Relaxed surfaces of TaW7 (Im-3m)

Miller indices refer to the conventional cell with roughly a = 6.4 Å. A slab's termination, or an adsorbate's site, needn't be the most stable one. Unless it was free, the lattice is the bulk crystal's, which may come from another functional.

A (110) slab (2 Ta and 14 W atoms), relaxed in RPBE with the first 8 atoms held:
16
Lattice="5.559 0 0 -1.853 5.2411 0 0 0 21.7084" pbc="T T F"
W 0.916 1.295 6.259
W 3.7 1.314 6.289
W 0.006 3.927 6.289
W 2.79 3.946 6.259
W 0 0 8.469
W 2.78 0 8.469
W -0.927 2.621 8.469
Ta 1.853 2.621 8.469
W 0.926 1.31 10.752
W 3.717 1.302 10.76
W -0.011 3.939 10.76
W 2.78 3.931 10.752
W 2.78 0 12.924
W -0.927 2.621 12.924
W 1.853 2.621 12.927
Ta 0 0 13.036

A (110) slab with O added as an adsorbate (1 O, 2 Ta and 14 W atoms), relaxed in RPBE with the first 8 atoms held:
17
Lattice="5.559 0 0 -1.853 5.2411 0 0 0 21.7084" pbc="T T F"
W 0.916 1.295 6.259
W 3.7 1.314 6.289
W 0.006 3.927 6.289
W 2.79 3.946 6.259
W 0 0 8.469
W 2.78 0 8.469
W -0.927 2.621 8.469
Ta 1.853 2.621 8.469
W 2.797 3.933 10.728
W 0.932 1.317 10.764
W 3.718 1.31 10.766
W -0.011 3.929 10.764
W 0.999 5.181 12.857
W 1.861 2.624 12.992
W 4.574 2.624 12.953
Ta 0.016 0.005 13.086
O 0.475 1.689 14.198

A (110) slab with O added as an adsorbate (1 O, 2 Ta and 14 W atoms), relaxed in RPBE with the first 8 atoms held:
17
Lattice="5.559 0 0 -1.853 5.2411 0 0 0 21.7084" pbc="T T F"
W 0.916 1.295 6.259
W 3.7 1.314 6.289
W 0.006 3.927 6.289
W 2.79 3.946 6.259
W 0 0 8.469
W 2.78 0 8.469
W -0.927 2.621 8.469
Ta 1.853 2.621 8.469
W 0.918 1.299 10.715
W 3.711 1.307 10.774
W -0.005 3.935 10.774
W 2.774 3.923 10.758
W 2.745 0.061 12.926
W -0.858 2.608 12.926
W 1.835 2.595 12.99
Ta 0.01 0.014 13.059
O 2.746 3.884 14.214

A (110) slab with CO added as an adsorbate (1 C, 1 O, 2 Ta and 14 W atoms), relaxed in RPBE with the first 8 atoms held:
18
Lattice="5.559 0 0 -1.853 5.2411 0 0 0 21.7084" pbc="T T F"
W 0.916 1.295 6.259
W 3.7 1.314 6.289
W 0.006 3.927 6.289
W 2.79 3.946 6.259
W 0 0 8.469
W 2.78 0 8.469
W -0.927 2.621 8.469
Ta 1.853 2.621 8.469
W 3.721 1.301 10.736
W -0.028 3.93 10.713
W 0.929 1.297 10.772
W 2.774 3.926 10.772
W 1.9 2.638 12.918
W -0.9 2.663 12.953
W 0.968 5.235 12.954
Ta 0.035 0.016 13.118
C 3.797 1.02 14.322
O 4.871 1.468 14.912

A (110) slab with CO added as an adsorbate (1 C, 1 O, 2 Ta and 14 W atoms), relaxed in RPBE with the first 8 atoms held:
18
Lattice="5.559 0 0 -1.853 5.2411 0 0 0 21.7084" pbc="T T F"
W 0.916 1.295 6.259
W 3.7 1.314 6.289
W 0.006 3.927 6.289
W 2.79 3.946 6.259
W 0 0 8.469
W 2.78 0 8.469
W -0.927 2.621 8.469
Ta 1.853 2.621 8.469
W 3.706 1.292 10.741
W -0.007 3.949 10.742
W 0.91 1.317 10.756
W 2.798 3.918 10.765
W 2.762 0.01 12.889
W 1.875 2.629 12.915
W 4.638 2.597 13.02
Ta 3.705 5.23 13.054
C -0.29 2.056 14.871
O 0.024 1.766 15.969

A (110) slab with CO added as an adsorbate (1 C, 1 O, 2 Ta and 14 W atoms), relaxed in RPBE with the first 8 atoms held:
18
Lattice="5.559 0 0 -1.853 5.2411 0 0 0 21.7084" pbc="T T F"
W 0.916 1.295 6.259
W 3.7 1.314 6.289
W 0.006 3.927 6.289
W 2.79 3.946 6.259
W 0 0 8.469
W 2.78 0 8.469
W -0.927 2.621 8.469
Ta 1.853 2.621 8.469
W 3.713 1.312 10.74
W -0.006 3.921 10.719
W 0.922 1.302 10.766
W 2.77 3.932 10.777
Ta -0.007 0.058 13.033
W 2.775 0.05 12.956
W -0.858 2.675 12.961
W 1.823 2.686 12.997
C 3.314 1.405 14.294
O 3.354 2.598 14.834

A (110) slab with H added as an adsorbate (1 H, 4 Ta and 28 W atoms), relaxed in RPBE with the first 16 atoms held:
33
Lattice="3.706 5.2411 0 -7.412 5.2411 0 0 0 21.7084" pbc="T T F"
W -1.859 1.314 6.289
W 0.916 1.295 6.259
W -5.553 3.927 6.289
W -2.769 3.946 6.259
W 0.006 3.927 6.289
W 2.79 3.946 6.259
W -0.937 6.536 6.259
W -3.712 6.555 6.289
W 0 0 8.469
Ta -3.706 2.621 8.469
W -0.927 2.621 8.469
Ta 1.853 2.621 8.469
W -4.633 5.241 8.469
W -1.853 5.241 8.469
W 0.927 5.241 8.469
W -2.78 7.862 8.469
W -2.778 3.932 10.748
W -6.479 6.546 10.748
W -0.929 6.55 10.749
W -5.565 3.938 10.76
W -0.011 3.941 10.761
W 2.781 3.931 10.755
W -3.694 6.543 10.759
W 1.86 6.543 10.758
W -0.94 2.624 12.914
W -4.628 5.246 12.925
W 0.921 5.251 12.93
W -5.548 7.829 12.94
W -2.749 7.852 12.92
W 0.008 7.854 12.922
Ta -1.846 5.235 13.039
Ta -7.396 5.25 13.044
H 2.124 4.268 14.061

A (110) slab with H added as an adsorbate (1 H, 4 Ta and 28 W atoms), relaxed in RPBE with the first 16 atoms held:
33
Lattice="3.706 5.2411 0 -7.412 5.2411 0 0 0 21.7084" pbc="T T F"
Ta 0 0 6.192
Ta -1.853 5.241 6.192
W -3.706 2.621 6.293
W -0.927 2.621 6.301
W 1.853 2.621 6.293
W -4.633 5.241 6.301
W 0.927 5.241 6.301
W -2.78 7.862 6.301
W -1.853 1.31 8.469
W 0.927 1.31 8.469
W -5.559 3.931 8.469
W -2.78 3.931 8.469
W 0 3.931 8.469
W 2.78 3.931 8.469
W -3.706 6.551 8.469
W -0.927 6.551 8.469
Ta -3.704 2.619 10.742
Ta -5.556 7.86 10.749
W -0.928 2.624 10.76
W -7.406 5.237 10.754
W -4.631 5.238 10.758
W -1.854 5.242 10.752
W 0.923 5.241 10.76
W -2.775 7.861 10.758
W -1.872 1.323 12.931
W -5.549 3.924 12.936
W -0.012 3.939 12.939
W -3.685 6.537 12.929
W -2.763 3.939 12.967
W -6.496 6.511 12.977
W -0.929 6.533 12.967
W -4.598 9.195 12.977
H 1.307 3.007 13.996

A (110) slab with H added as an adsorbate (1 H, 4 Ta and 28 W atoms), relaxed in RPBE with the first 16 atoms held:
33
Lattice="3.706 5.2411 0 -7.412 5.2411 0 0 0 21.7084" pbc="T T F"
W -1.859 1.314 6.289
W 0.916 1.295 6.259
W -5.553 3.927 6.289
W -2.769 3.946 6.259
W 0.006 3.927 6.289
W 2.79 3.946 6.259
W -0.937 6.536 6.259
W -3.712 6.555 6.289
W 0 0 8.469
Ta -3.706 2.621 8.469
W -0.927 2.621 8.469
Ta 1.853 2.621 8.469
W -4.633 5.241 8.469
W -1.853 5.241 8.469
W 0.927 5.241 8.469
W -2.78 7.862 8.469
W -1.841 1.302 10.759
W -5.57 3.938 10.757
W -2.781 3.932 10.752
W -0.005 3.935 10.753
W -6.484 6.548 10.752
W -3.697 6.545 10.757
W -0.928 6.553 10.752
W -4.629 9.172 10.752
W -3.728 2.636 12.925
W -0.902 2.625 12.934
W -4.627 5.243 12.929
W 0.931 5.217 12.934
W -5.557 7.86 12.925
W -2.779 7.856 12.929
Ta -7.39 5.225 13.037
Ta -1.864 5.249 13.029
H -2.392 1.691 13.982

A (110) slab with H added as an adsorbate (1 H, 4 Ta and 28 W atoms), relaxed in RPBE with the first 16 atoms held:
33
Lattice="3.706 5.2411 0 -7.412 5.2411 0 0 0 21.7084" pbc="T T F"
W -1.859 1.314 6.289
W 0.916 1.295 6.259
W -5.553 3.927 6.289
W -2.769 3.946 6.259
W 0.006 3.927 6.289
W 2.79 3.946 6.259
W -0.937 6.536 6.259
W -3.712 6.555 6.289
W 0 0 8.469
Ta -3.706 2.621 8.469
W -0.927 2.621 8.469
Ta 1.853 2.621 8.469
W -4.633 5.241 8.469
W -1.853 5.241 8.469
W 0.927 5.241 8.469
W -2.78 7.862 8.469
W -3.687 6.55 10.74
W -1.872 9.174 10.74
W -1.84 1.302 10.76
W -2.788 3.941 10.763
W -0.013 3.94 10.76
W 2.776 3.937 10.751
W -6.477 6.541 10.763
W -0.923 6.545 10.751
W -0.927 2.621 12.923
W 1.851 2.631 12.913
W 0.927 5.241 12.931
W -2.78 7.862 12.874
W 0.002 7.851 12.913
W -4.633 5.241 13.006
Ta -7.403 5.248 13.058
Ta -1.862 5.234 13.058
H -4.633 5.241 14.781

A (110) slab with CO added as an adsorbate (1 C, 1 O, 4 Ta and 28 W atoms), relaxed in RPBE with the first 16 atoms held:
34
Lattice="3.706 5.2411 0 -7.412 5.2411 0 0 0 21.7084" pbc="T T F"
W -1.859 1.314 6.289
W 0.916 1.295 6.259
W -5.553 3.927 6.289
W -2.769 3.946 6.259
W 0.006 3.927 6.289
W 2.79 3.946 6.259
W -0.937 6.536 6.259
W -3.712 6.555 6.289
W 0 0 8.469
Ta -3.706 2.621 8.469
W -0.927 2.621 8.469
Ta 1.853 2.621 8.469
W -4.633 5.241 8.469
W -1.853 5.241 8.469
W 0.927 5.241 8.469
W -2.78 7.862 8.469
W 0 3.947 10.744
W 1.862 6.527 10.743
W -4.624 9.168 10.748
W 0.916 1.314 10.765
W -5.57 3.942 10.756
W -2.769 3.928 10.764
W -3.695 6.547 10.758
W -0.936 6.556 10.756
W -4.631 5.242 12.925
W 0.943 5.238 12.886
W -5.54 7.852 12.923
W -2.79 7.87 12.936
W -0.038 7.86 12.909
W -0.914 2.636 13.014
Ta -1.86 5.249 13.048
Ta -7.402 5.244 13.054
C -1.39 3.139 14.925
O -1.621 3.402 16.048

A (110) slab with CO added as an adsorbate (1 C, 1 O, 4 Ta and 28 W atoms), relaxed in RPBE with the first 16 atoms held:
34
Lattice="3.706 5.2411 0 -7.412 5.2411 0 0 0 21.7084" pbc="T T F"
W -1.859 1.314 6.289
W 0.916 1.295 6.259
W -5.553 3.927 6.289
W -2.769 3.946 6.259
W 0.006 3.927 6.289
W 2.79 3.946 6.259
W -0.937 6.536 6.259
W -3.712 6.555 6.289
W 0 0 8.469
Ta -3.706 2.621 8.469
W -0.927 2.621 8.469
Ta 1.853 2.621 8.469
W -4.633 5.241 8.469
W -1.853 5.241 8.469
W 0.927 5.241 8.469
W -2.78 7.862 8.469
W -1.844 1.303 10.745
W -0.03 3.928 10.705
W -3.686 6.542 10.749
W -5.565 3.942 10.764
W -2.777 3.924 10.757
W 2.777 3.937 10.77
W -6.48 6.545 10.768
W -0.926 6.543 10.759
W -3.736 2.645 12.946
W -0.926 2.641 12.939
W -4.588 5.237 12.933
W 0.944 5.247 12.947
W -5.515 7.857 12.889
W -2.757 7.878 12.926
Ta -1.853 5.241 13.045
Ta -7.355 5.257 13.117
C 1.952 6.232 14.326
O -0.718 1.482 14.931

A (110) slab with CO added as an adsorbate (1 C, 1 O, 4 Ta and 28 W atoms), relaxed in RPBE with the first 16 atoms held:
34
Lattice="3.706 5.2411 0 -7.412 5.2411 0 0 0 21.7084" pbc="T T F"
W -1.859 1.314 6.289
W 0.916 1.295 6.259
W -5.553 3.927 6.289
W -2.769 3.946 6.259
W 0.006 3.927 6.289
W 2.79 3.946 6.259
W -0.937 6.536 6.259
W -3.712 6.555 6.289
W 0 0 8.469
Ta -3.706 2.621 8.469
W -0.927 2.621 8.469
Ta 1.853 2.621 8.469
W -4.633 5.241 8.469
W -1.853 5.241 8.469
W 0.927 5.241 8.469
W -2.78 7.862 8.469
W 0.921 1.303 10.692
W -2.779 3.932 10.745
W 2.781 3.934 10.741
W -0.005 3.929 10.771
W -3.706 6.547 10.771
W -0.929 6.549 10.75
W 1.867 6.537 10.767
W -1.871 9.181 10.767
W -0.945 2.628 12.92
W -4.62 5.226 12.92
W 0.902 5.253 12.933
W -2.761 7.843 12.934
W -0.008 7.85 12.918
W 1.874 2.651 12.99
Ta -1.851 5.244 13.034
Ta 0.025 0.036 13.083
C -4.751 9.002 14.446
O -4.156 9.842 15.188

A (110) slab (3 Ta and 21 W atoms), relaxed in r2SCAN with the first 8 atoms held:
24
Lattice="5.5092 0 0 -1.8364 5.1941 0 0 0 26.1456" pbc="T T F"
W 0.918 1.299 11.948
W 3.673 1.299 11.948
W 0 3.896 11.948
W 2.755 3.896 11.948
Ta 0 0 14.197
W 2.755 0 14.197
W -0.918 2.597 14.197
W 1.836 2.597 14.197
W 0.909 1.285 7.497
W 3.669 1.301 7.529
W 0.004 3.893 7.529
W 2.764 3.909 7.497
W 0 0 9.682
W 2.755 0 9.685
W -0.918 2.597 9.685
Ta 1.836 2.597 9.694
W 0.919 1.3 16.458
W 3.664 1.305 16.461
W 0.009 3.889 16.461
W 2.754 3.894 16.458
W 0 0 18.61
W 2.755 0 18.61
W -0.918 2.597 18.61
Ta 1.836 2.597 18.715

A (211) slab (4 Ta and 28 W atoms), relaxed in r2SCAN with the first 16 atoms held:
32
Lattice="5.5092 0 0 0 8.9964 0 0 0 23.9897" pbc="T T F"
W 1.836 2.249 10.047
W 4.591 2.249 10.047
W 1.836 6.747 10.047
W 4.591 6.747 10.047
W 0 0 11.346
W 2.755 0 11.346
Ta 0 4.498 11.346
W 2.755 4.498 11.346
W 0.918 2.249 12.644
W 3.673 2.249 12.644
W 0.918 6.747 12.644
W 3.673 6.747 12.644
Ta 1.836 0 13.943
W 4.591 0 13.943
W 1.836 4.498 13.943
W 4.591 4.498 13.943
W 2.632 2.316 7.626
W 5.403 2.261 7.64
W 2.632 6.68 7.626
W 5.403 6.735 7.64
W 0.901 0 8.742
Ta 3.649 0 8.705
W 0.867 4.498 8.729
W 3.633 4.498 8.765
W 0.031 2.246 15.242
W 2.79 2.237 15.244
W 0.031 6.751 15.242
W 2.79 6.759 15.244
W 1.027 4.498 16.34
W 0.976 0 16.395
W 3.785 0 16.354
Ta 3.785 4.498 16.44

A (321) slab (7 Ta and 49 W atoms), relaxed in r2SCAN with the first 24 atoms held:
56
Lattice="5.5092 0 0 -1.8364 13.7423 0 0 0 25.9511" pbc="T T F"
W 1.836 0.982 10.85
W 4.591 0.982 10.85
W 0.918 7.853 10.85
Ta 3.673 7.853 10.85
W 1.836 5.399 11.7
W 4.591 5.399 11.7
W 0.918 12.27 11.7
W 3.673 12.27 11.7
Ta 0 2.945 12.551
W 2.755 2.945 12.551
W -0.918 9.816 12.551
W 1.836 9.816 12.551
W 0.918 0.491 13.401
W 3.673 0.491 13.401
W 0 7.362 13.401
W 2.755 7.362 13.401
W 0.918 4.908 14.251
W 3.673 4.908 14.251
Ta 0 11.779 14.251
W 2.755 11.779 14.251
W 1.836 2.454 15.101
W 4.591 2.454 15.101
W 0.918 9.325 15.101
W 3.673 9.325 15.101
Ta 1.741 3.899 7.562
W 0.82 10.674 7.631
W 3.584 10.72 7.646
W 4.512 3.893 7.659
W -0.043 1.486 8.399
W 2.691 1.498 8.383
W -0.99 8.33 8.355
W 1.765 8.329 8.395
W 0.017 5.906 9.129
W 2.767 5.914 9.123
W -0.893 12.775 9.117
Ta 1.862 12.792 9.08
W 0.91 3.448 10.01
W 3.655 3.449 10.004
W -0.005 10.314 10.004
W 2.75 10.316 10.001
W -0.912 6.867 15.943
Ta 1.842 6.864 15.939
W 2.76 0.001 15.955
W 3.667 13.739 15.951
W -0.008 4.404 16.824
W 2.742 4.413 16.819
W 1.82 11.266 16.82
W -0.928 11.264 16.85
W 0.973 1.966 17.552
W 0.07 8.829 17.554
W 2.832 8.853 17.572
Ta 3.737 1.995 17.656
W 0.965 6.43 18.338
W 3.76 6.432 18.298
W 2.842 13.249 18.302
W 0.09 13.304 18.299

A (310) slab (6 Ta and 42 W atoms), relaxed in r2SCAN with the first 16 atoms held:
48
Lattice="6.3614 0 0 -3.1807 10.0583 0 0 0 25.9642" pbc="T T F"
W 0 2.012 11.473
Ta 3.181 2.012 11.473
W -1.59 7.041 11.473
W 1.59 7.041 11.473
W 1.59 0 12.479
W 4.771 0 12.479
W 0 5.029 12.479
W 3.181 5.029 12.479
W 1.59 3.017 13.485
W 4.771 3.017 13.485
W 0 8.047 13.485
Ta 3.181 8.047 13.485
W 0 1.006 14.491
W 3.181 1.006 14.491
W -1.59 6.035 14.491
W 1.59 6.035 14.491
W 1.631 4.917 7.631
W 4.731 4.917 7.631
Ta 3.181 10.049 7.552
W 0 9.938 7.661
W 0 3.074 8.465
W 3.181 3.054 8.473
W -1.6 8.096 8.463
W 1.6 8.096 8.463
W 1.585 1.015 9.437
W 4.777 1.015 9.437
W 3.181 6.042 9.431
Ta 0 6.053 9.431
W 1.59 4.024 10.485
W 4.771 4.024 10.485
W 0 9.047 10.49
W 3.181 9.055 10.472
Ta 0 4.024 15.478
W 3.181 4.027 15.475
W -1.581 9.063 15.492
W 1.581 9.063 15.492
W 1.592 2 16.533
W 4.769 2 16.533
W 0 7.036 16.519
W 3.181 7.019 16.504
W 1.59 4.989 17.522
W 4.771 4.989 17.522
W 3.181 9.976 17.483
Ta 0 10.023 17.585
W 0 3.071 18.309
W 3.181 3.142 18.315
W -1.652 8.036 18.318
W 1.652 8.036 18.318
